Relaxed structures: CdGa2Se2Te2

One point defect at a time was put into CdGa2Se2Te2: Te-on-Se antisite; Cd vacancy; Te vacancy. The perfect cell has 35 atoms. Its lattice was held, and the atoms relaxed.

CdGa2Se2Te2 (C2), relaxed in r2SCAN:
{"group": "C2", "cell": {"a": 8.396, "b": 11.255, "c": 5.983, "beta": 133.15}, "sites": [["Cd", "2a", 0, 0.9986, 0], ["Ga", "2a", 0, 0.4997, 0], ["Ga", "2b", 0, 0.2631, 0.5], ["Se", "4c", 0.2251, 0.3687, 0.9875], ["Te", "4c", 0.2197, 0.6436, 0.4734]]}

A neutral Te-on-Se antisite in CdGa2Se2Te2 (C2), 35-atom cell, relaxed in r2SCAN:
35
Lattice="-8.4863 -5.6273 -4.3973 8.4863 -5.6273 4.3973 -4.018 5.6273 8.7158" pbc="T T T"
Te -8.31 -3.99 -2.092
Se -2.248 -1.498 -0.086
Se -1.934 -7.105 0.012
Cd -4.094 -5.533 -0.006
Cd -0.009 -0.018 0.024
Te -0.094 -4.04 2.049
Ga -2.065 -8.282 2.146
Ga -6.263 -2.657 2.174
Ga 2.166 -2.726 2.159
Te 4.41 -4.062 2.286
Te -3.985 -3.94 2.32
Se -2.177 -7.102 4.277
Ga -4.105 -5.616 4.339
Se -6.385 -1.481 4.309
Se 2.346 -7.117 4.434
Cd 0.089 -5.66 4.355
Ga 4.296 -5.658 4.366
Se -10.265 -1.484 4.387
Se -1.876 -1.469 4.421
Ga -8.328 -0.015 4.353
Cd -4.134 -0.035 4.362
Ga 0.003 0.078 4.408
Te 2.072 -1.513 4.483
Te 4.21 -4.056 6.442
Te -4.211 -4.027 6.427
Te -8.404 1.651 6.385
Ga -1.971 -2.68 6.536
Te -0.06 1.691 6.472
Ga -6.149 2.97 6.486
Te -3.913 1.616 6.636
Te 0.259 -4.05 6.672
Se -2.069 -1.489 8.658
Se 2.457 -1.482 8.747
Ga -4.008 -0.017 8.696
Cd 0.192 -0.039 8.692

A neutral Te-on-Se antisite in CdGa2Se2Te2 (C2), 35-atom cell, relaxed in PBEsol:
35
Lattice="-8.3463 -5.5897 -4.3245 8.3463 -5.5897 4.3245 -3.9589 5.5897 8.5855" pbc="T T T"
Te -8.116 -3.936 -2.068
Se -1.914 -7.084 -0.042
Cd -4.027 -5.496 -0.001
Se -2.201 -1.518 -0.036
Cd -0.012 -0.014 0.024
Te -0.154 -3.988 2.032
Ga -2.032 -8.23 2.111
Ga 2.125 -2.71 2.131
Ga -6.162 -2.647 2.143
Te -3.859 -3.884 2.275
Se -2.133 -7.085 4.264
Se 2.291 -7.1 4.311
Ga -4.04 -5.572 4.273
Cd 0.084 -5.621 4.291
Ga 4.222 -5.617 4.295
Se -10.12 -1.504 4.278
Se -6.275 -1.504 4.3
Se -1.857 -1.488 4.302
Ga -8.199 -0.015 4.295
Cd -4.071 -0.037 4.3
Ga -0.002 0.086 4.34
Te 2.045 -1.525 4.47
Te -4.202 -3.972 6.342
Te -8.332 1.663 6.307
Te 4.08 -4.005 6.353
Ga -1.938 -2.666 6.437
Te -0.122 1.71 6.386
Ga -6.056 2.946 6.385
Te -3.796 1.632 6.524
Te 0.314 -3.999 6.562
Se -2.026 -1.505 8.58
Se 2.399 -1.497 8.553
Ga -3.947 -0.011 8.566
Cd 0.183 -0.031 8.559
Te 0.435 1.586 10.826

A neutral Cd vacancy in CdGa2Se2Te2 (C2), 35-atom cell, relaxed in r2SCAN:
{"group": "C2", "cell": {"a": 19.116, "b": 11.255, "c": 13.229, "beta": 133.56}, "sites": [["Cd", "4c", 0.0988, 0.4999, 0.7984], ["Cd", "4c", 0.2014, 0.0005, 0.6017], ["Ga", "2a", 0, 0.5025, 0], ["Ga", "2b", 0, 0.7651, 0.5], ["Ga", "4c", 0.0989, 0.2633, 0.296], ["Ga", "4c", 0.1021, 0.9968, 0.8011], ["Ga", "4c", 0.1955, 0.7724, 0.0909], ["Ga", "4c", 0.2026, 0.5025, 0.6033], ["Se", "4c", 0.0441, 0.3696, 0.9052], ["Se", "4c", 0.0555, 0.8797, 0.8974], ["Se", "4c", 0.1452, 0.8664, 0.7028], ["Se", "4c", 0.1584, 0.3701, 0.6989], ["Se", "4c", 0.2404, 0.3684, 0.4984], ["Te", "4c", 0.0376, 0.1425, 0.3967], ["Te", "4c", 0.0628, 0.6463, 0.4045], ["Te", "4c", 0.1378, 0.1123, 0.1904], ["Te", "4c", 0.1393, 0.647, 0.1936], ["Te", "4c", 0.2389, 0.1438, 0.9975]]}

A neutral Cd vacancy in CdGa2Se2Te2 (C2), 35-atom cell, relaxed in PBEsol:
{"group": "C2", "cell": {"a": 18.8, "b": 11.179, "c": 13.022, "beta": 133.51}, "sites": [["Cd", "4c", 0.0981, 0.5004, 0.7978], ["Cd", "4c", 0.2011, 0.0009, 0.602], ["Ga", "2a", 0, 0.5029, 0], ["Ga", "2b", 0, 0.7654, 0.5], ["Ga", "4c", 0.0983, 0.2615, 0.2945], ["Ga", "4c", 0.1016, 0.999, 0.8007], ["Ga", "4c", 0.1948, 0.7728, 0.0895], ["Ga", "4c", 0.2032, 0.5024, 0.6036], ["Se", "4c", 0.0485, 0.3671, 0.9102], ["Se", "4c", 0.0508, 0.8809, 0.8943], ["Se", "4c", 0.1489, 0.8643, 0.7079], ["Se", "4c", 0.155, 0.3675, 0.6953], ["Se", "4c", 0.2437, 0.3653, 0.5009], ["Te", "4c", 0.0371, 0.1459, 0.4015], ["Te", "4c", 0.0641, 0.6493, 0.4013], ["Te", "4c", 0.1329, 0.1069, 0.1828], ["Te", "4c", 0.1389, 0.6498, 0.1973], ["Te", "4c", 0.2386, 0.1468, 0.0027]]}

A neutral Te vacancy in CdGa2Se2Te2 (C2), 35-atom cell, relaxed in r2SCAN:
34
Lattice="-8.4863 -5.6273 -4.3973 8.4863 -5.6273 4.3973 -4.018 5.6273 8.7158" pbc="T T T"
Te -8.319 -4.16 -2.194
Se -2.432 -1.768 -0.433
Se -1.931 -7.055 0.02
Cd -4.237 -5.866 0.488
Te -0.03 -3.902 2.036
Ga -2.01 -8.339 2.127
Ga 2.253 -2.566 2.164
Ga -6.33 -2.541 2.224
Te 4.42 -4.031 2.293
Te -4.053 -3.901 2.398
Se -2.171 -7.085 4.224
Ga 4.287 -5.765 4.267
Cd -3.985 -0.037 4.326
Se 2.262 -7.123 4.418
Ga -4.17 -5.673 4.39
Cd 0.062 -5.568 4.369
Se 2.03 -1.451 4.351
Se -6.308 -1.341 4.355
Ga 0.087 0.051 4.413
Se -1.789 -1.512 4.464
Se -9.973 -1.092 4.598
Ga -7.951 0.523 4.699
Ga -6.514 2.48 6.092
Te 4.269 -4.125 6.356
Te -4.203 -4.099 6.488
Te -0.073 1.7 6.461
Ga -1.968 -2.691 6.604
Te -4.009 1.656 6.591
Te 0.302 -3.945 6.695
Se 2.39 -1.531 8.599
Se -2.093 -1.46 8.706
Cd 0.186 -0.012 8.696
Ga -3.996 0.074 8.693
Cd -4.112 5.303 8.654

A neutral Te vacancy in CdGa2Se2Te2 (C2), 35-atom cell, relaxed in PBEsol:
34
Lattice="-8.3463 -5.5897 -4.3245 8.3463 -5.5897 4.3245 -3.9589 5.5897 8.5855" pbc="T T T"
Te -8.134 -4.116 -2.175
Se -2.367 -1.783 -0.384
Se -1.907 -7.033 -0.04
Cd -4.162 -5.82 0.477
Te -0.097 -3.855 2.025
Ga -1.977 -8.284 2.09
Ga 2.204 -2.559 2.134
Ga -6.232 -2.529 2.196
Te -3.932 -3.846 2.343
Se -2.13 -7.067 4.209
Ga 4.218 -5.724 4.204
Se 2.207 -7.103 4.302
Ga -4.109 -5.626 4.318
Cd 0.056 -5.533 4.307
Se -1.779 -1.53 4.349
Se 1.991 -1.475 4.336
Se -6.205 -1.364 4.349
Cd -3.929 -0.028 4.27
Ga 0.073 0.058 4.347
Se -9.813 -1.108 4.487
Ga -7.824 0.522 4.652
Ga -6.404 2.461 6.006
Te 4.139 -4.071 6.269
Te -4.203 -4.039 6.4
Te -0.139 1.717 6.376
Ga -1.947 -2.677 6.506
Te -3.884 1.688 6.486
Te 0.345 -3.895 6.584
Se 2.332 -1.542 8.407
Cd -4.048 5.275 8.514
Se -2.057 -1.475 8.627
Cd 0.172 -0.011 8.562
Ga -3.936 0.082 8.565
Te 0.44 1.608 10.834
